Relaxed crystal structures

HgTe (F-43m), relaxed in PBEsol:
{"group": "F-43m", "cell": {"a": 6.509}, "sites": [["Hg", "4a", 0, 0, 0], ["Te", "4c", 0.25, 0.25, 0.25]]}

Zr3HgO (Cmcm), relaxed in r2SCAN+rVV10:
{"group": "Cmcm", "cell": {"a": 3.413, "b": 11.456, "c": 9.17}, "sites": [["Zr", "4c", 0, 0.0416, 0.25], ["Zr", "8f", 0, 0.3742, 0.0361], ["Hg", "4c", 0, 0.7547, 0.25], ["O", "4a", 0, 0, 0]]}

Zr3HgO (Pm-3m), relaxed in r2SCAN+rVV10:
{"group": "Pm-3m", "cell": {"a": 4.46}, "sites": [["Hg", "1a", 0, 0, 0], ["O", "1b", 0.5, 0.5, 0.5], ["Zr", "3c", 0, 0.5, 0.5]]}

Zr3HgO (Pm-3m), relaxed in PBEsol:
{"group": "Pm-3m", "cell": {"a": 4.426}, "sites": [["Hg", "1a", 0, 0, 0], ["O", "1b", 0.5, 0.5, 0.5], ["Zr", "3c", 0, 0.5, 0.5]]}

HgBi2 (P-3m1), relaxed in r2SCAN+rVV10:
{"group": "P-3m1", "cell": {"a": 4.475, "c": 5.567}, "sites": [["Hg", "1a", 0, 0, 0], ["Bi", "2d", "1/3", "2/3", 0.3458]]}

HgBi2 (P-3m1), relaxed in r2SCAN:
{"group": "P-3m1", "cell": {"a": 4.5, "c": 5.819}, "sites": [["Hg", "1a", 0, 0, 0], ["Bi", "2d", "1/3", "2/3", 0.3558]]}
